Relaxed surfaces of Ca2Pt3O8 (R-3m)

Miller indices refer to the conventional cell with roughly a = 6.2 Å, c = 15.4 Å. A slab's termination, or an adsorbate's site, needn't be the most stable one. Unless it was free, the lattice is the bulk crystal's, which may come from another functional.

A (11-20) slab (8 Ca, 32 O and 12 Pt atoms), relaxed in r2SCAN+rVV10:
52
Lattice="6.227 0 0 0.0394 8.7922 0 0 0 27.7573" pbc="T T F"
O 3.034 7.199 7.304
Pt 4.724 6.907 7.799
O 0.037 5.774 7.915
O 1.643 3.433 9.067
Ca 1.509 7.377 9.168
Ca 5.083 1.2 9.255
O 1.02 0.725 9.351
Pt 6.245 4.432 9.379
O 5.172 7.736 9.459
O 4.362 5.053 9.786
Pt 1.582 2.145 10.601
O 5.957 2.858 10.559
O 3.456 1.375 10.813
O 0.33 5.856 10.772
Pt 4.711 6.57 10.987
O 2.846 7.303 11.05
O 2.052 3.49 12.105
O 1.312 0.961 12.232
Ca 4.388 3.225 12.166
Pt 3.113 0.054 12.336
Ca 1.861 5.72 12.508
O 4.985 8.004 12.479
O 4.235 5.472 12.568
O 3.431 1.586 13.589
Pt 1.561 2.333 13.703
O 2.83 7.514 13.847
O 5.924 3.118 13.91
Pt 4.694 6.729 14.055
O 0.337 5.983 14.168
O 1.101 1.076 15.189
Ca 4.955 1.324 15.249
O 1.852 3.608 15.279
Pt 6.246 4.45 15.422
O 4.445 5.357 15.525
Ca 1.294 7.622 15.591
O 5.185 7.886 15.653
O 5.94 2.907 16.707
Pt 1.578 2.174 16.771
O 0.362 5.771 16.944
O 3.423 1.46 16.985
Pt 4.715 6.541 17.156
O 2.863 7.254 17.198
O 1.229 0.657 17.971
O 2.038 3.339 18.299
Pt 3.112 0.036 18.378
O 4.154 5.121 18.407
Ca 1.989 5.596 18.503
Ca 4.603 2.981 18.589
O 4.776 7.829 18.691
O 3.131 1.378 19.842
Pt 1.59 2.511 19.959
O 6.128 2.803 20.453

A (11-20) slab (12 Ca, 48 O and 18 Pt atoms), relaxed in r2SCAN+rVV10 with the first 24 atoms held:
78
Lattice="6.227 0 0 0.0394 8.7922 0 0 0 33.9646" pbc="T T F"
O 5.925 2.96 14.04
O 0.341 5.832 14.04
O 1.084 0.991 15.43
Ca 4.928 1.277 15.43
O 1.838 3.485 15.43
Pt 0.02 4.396 15.43
O 4.428 5.308 15.43
Ca 1.338 7.515 15.43
O 5.182 7.801 15.43
O 5.925 2.96 16.821
O 0.341 5.832 16.821
Pt 1.567 2.198 16.982
Pt 4.7 6.594 16.982
O 3.435 1.436 17.144
O 2.831 7.356 17.144
Pt 3.113 0 18.534
O 1.295 0.912 18.534
Ca 4.432 3.119 18.534
O 2.049 3.405 18.534
O 4.217 5.387 18.534
Ca 1.834 5.673 18.534
O 4.971 7.881 18.534
O 3.435 1.436 19.924
O 2.831 7.356 19.924
O 2.998 7.093 7.233
Pt 4.692 6.768 7.693
O 6.22 5.613 7.834
Ca 1.457 7.323 9.098
O 1.643 3.337 9.166
Ca 5.037 1.134 9.316
Pt 6.201 4.311 9.333
O 5.149 7.65 9.33
O 0.97 0.664 9.424
O 4.326 4.974 9.648
O 5.914 2.805 10.618
Pt 1.535 2.064 10.697
O 0.297 5.776 10.671
O 3.416 1.326 10.867
Pt 4.676 6.48 10.862
O 2.82 7.25 10.957
O 2.035 3.345 12.248
O 1.289 0.855 12.342
Ca 4.387 3.063 12.292
Pt 3.137 8.74 12.322
O 4.226 5.34 12.424
Ca 1.854 5.601 12.38
O 4.972 7.887 12.352
O 3.429 1.399 13.685
O 2.835 7.336 13.74
Pt 1.562 2.181 13.853
Pt 4.705 6.597 13.904
Pt 1.572 2.201 20.061
Pt 4.695 6.577 20.111
O 5.929 2.94 20.224
O 0.335 5.795 20.28
O 1.093 0.944 21.54
Ca 4.948 1.204 21.585
O 1.839 3.491 21.613
Pt 6.231 4.344 21.642
O 4.422 5.251 21.623
Ca 1.293 7.459 21.673
O 5.168 7.741 21.717
O 5.914 2.854 23.007
Pt 1.543 2.084 23.103
O 0.323 5.722 23.097
O 3.391 1.38 23.294
Pt 4.668 6.461 23.267
O 2.82 7.201 23.346
O 1.192 0.578 24.316
O 4.103 5.06 24.541
O 2.015 3.254 24.634
Ca 1.943 5.53 24.649
Pt 3.108 8.707 24.632
O 4.776 7.734 24.799
Ca 4.551 2.926 24.867
O 3.087 1.217 26.13
Pt 1.559 2.372 26.272
O 6.092 2.697 26.732
